Relaxed structures: P-6m2 NbN(10-10) on P42/mnm TiO2(100)

3 cells of NbN(10-10) on 2 of TiO2(100), with [0001] along [001]; the film is strained by +3.7% and +2.9% in the plane and −1.7% along its normal. The learned potential PET-MAD placed the film on the substrate, for up to three pairs of terminations. DFT then relaxed up to 6 Å on each side of the interface, with the rest of the substrate held and the rest of the film rigid, and the same atoms of each slab alone.

The interface (15 N, 15 Nb, 32 O and 16 Ti atoms), relaxed in r2SCAN+rVV10:
78
Lattice="2.9574 0 0 0 9.175 0 0 0 43.2" pbc="T T F"
O 2.956 1.715 6.699
O 2.956 6.302 6.699
Ti 1.475 2.211 7.674
Ti 1.475 6.798 7.674
O 0.003 3.413 8.456
O 0.003 8 8.456
O 1.48 1.005 9.043
O 1.48 5.592 9.043
Ti 2.948 4.555 9.916
Ti 2.948 9.142 9.916
O 1.478 3.74 10.811
O 1.478 8.327 10.811
O 0.001 1.45 11.325
O 0.001 6.037 11.325
Ti 1.479 2.294 12.229
Ti 1.479 6.881 12.229
O 0 3.192 13.127
O 0 7.779 13.127
O 1.479 0.898 13.625
O 1.479 5.485 13.625
Ti 0 0 14.523
Ti 0 4.588 14.523
O 1.479 3.689 15.421
O 1.479 8.277 15.421
O 0 1.396 15.919
O 0 5.983 15.919
Ti 1.479 2.294 16.817
Ti 1.479 6.881 16.817
O 0 3.192 17.715
O 0 7.779 17.715
O 1.479 0.898 18.213
O 1.479 5.485 18.213
Ti 0 0 19.111
Ti 0 4.588 19.111
O 1.479 8.267 19.925
O 1.478 3.648 20.04
O 2.956 5.98 20.441
O 0.004 1.32 20.645
Ti 1.471 6.907 21.312
Ti 1.458 2.307 21.494
O 2.956 7.847 22.126
O 0 3.207 22.342
O 1.479 5.614 22.721
O 1.476 0.864 23.205
Ti 0 4.772 23.686
Ti 0.001 8.892 23.764
O 1.477 7.675 24.293
O 1.478 3.874 24.424
N 2.957 5.697 25.681
N 2.956 8.978 25.854
N 2.957 2.624 26.099
Nb 1.477 7.3 26.286
Nb 1.478 4.204 26.455
Nb 1.478 1.229 26.568
N 2.956 7.275 28.113
N 2.956 4.269 28.211
N 2.955 1.141 28.291
Nb 1.477 5.771 28.991
Nb 1.477 8.783 29.016
Nb 1.477 2.707 29.055
N 2.956 2.697 30.699
N 2.956 5.755 30.699
N 2.956 8.813 30.699
Nb 1.476 1.168 31.532
Nb 1.476 4.226 31.532
Nb 1.476 7.284 31.532
N 2.952 1.167 33.199
N 2.952 4.226 33.199
N 2.952 7.284 33.199
Nb 1.477 2.697 34.052
Nb 1.477 5.755 34.052
Nb 1.477 8.813 34.052
N 2.955 2.693 35.754
N 2.955 5.751 35.754
N 2.955 8.81 35.754
Nb 1.476 1.165 36.472
Nb 1.476 4.223 36.472
Nb 1.476 7.282 36.472

The strained slab of P-6m2 NbN(10-10) alone (15 N and 15 Nb atoms), relaxed in r2SCAN+rVV10:
30
Lattice="2.9574 0 0 0 9.175 0 0 0 24" pbc="T T F"
N 2.955 2.683 6.751
N 2.955 5.742 6.751
N 2.955 8.8 6.751
Nb 1.476 1.154 7.299
Nb 1.476 4.213 7.299
Nb 1.476 7.271 7.299
N 2.955 1.154 9.054
N 2.955 4.213 9.054
N 2.955 7.271 9.054
Nb 1.476 2.683 9.864
Nb 1.476 5.742 9.864
Nb 1.476 8.8 9.864
N 2.955 2.683 11.543
N 2.955 5.742 11.543
N 2.955 8.8 11.543
Nb 1.476 1.154 12.376
Nb 1.476 4.213 12.376
Nb 1.476 7.271 12.376
N 2.952 1.154 14.044
N 2.952 4.212 14.044
N 2.952 7.271 14.044
Nb 1.476 2.683 14.896
Nb 1.476 5.741 14.896
Nb 1.476 8.8 14.896
N 2.954 2.679 16.598
N 2.954 5.738 16.598
N 2.954 8.796 16.598
Nb 1.475 1.151 17.316
Nb 1.475 4.21 17.316
Nb 1.475 7.268 17.316
